Relaxed structures: P63/mmc Hf(10-10) on P4/nmm InBi(001)

3 cells of Hf(10-10) on 2 of InBi(001), with [0001] along [100]; the film is strained by +1.9% and −3.1% in the plane and +0.0% along its normal. The learned potential PET-MAD placed the film on the substrate, for up to three pairs of terminations. DFT then relaxed up to 6 Å on each side of the interface, with the rest of the substrate held and the rest of the film rigid, and the same atoms of each slab alone.

The strained slab of P63/mmc Hf(10-10) alone (Hf30), relaxed in r2SCAN+rVV10:
30
Lattice="4.8673 0 0 0 9.7347 0 0 0 25.6" pbc="T T F"
Hf 3.152 2.42 6.875
Hf 3.152 5.664 6.876
Hf 3.152 8.91 6.876
Hf 0.717 0.798 7.75
Hf 0.717 4.041 7.749
Hf 0.717 7.287 7.749
Hf 3.15 0.795 9.59
Hf 3.15 4.039 9.59
Hf 3.15 7.284 9.59
Hf 0.716 2.417 10.488
Hf 0.716 5.662 10.487
Hf 0.716 8.907 10.488
Hf 3.15 2.416 12.362
Hf 3.15 5.661 12.362
Hf 3.15 8.906 12.362
Hf 0.716 0.794 13.249
Hf 0.716 4.038 13.249
Hf 0.716 7.283 13.249
Hf 3.147 0.792 15.098
Hf 3.147 4.037 15.098
Hf 3.147 7.282 15.098
Hf 0.713 2.414 16.018
Hf 0.713 5.659 16.018
Hf 0.713 8.904 16.018
Hf 3.151 2.411 17.82
Hf 3.151 5.655 17.82
Hf 3.151 8.9 17.82
Hf 0.719 0.788 18.721
Hf 0.719 4.033 18.721
Hf 0.719 7.278 18.721
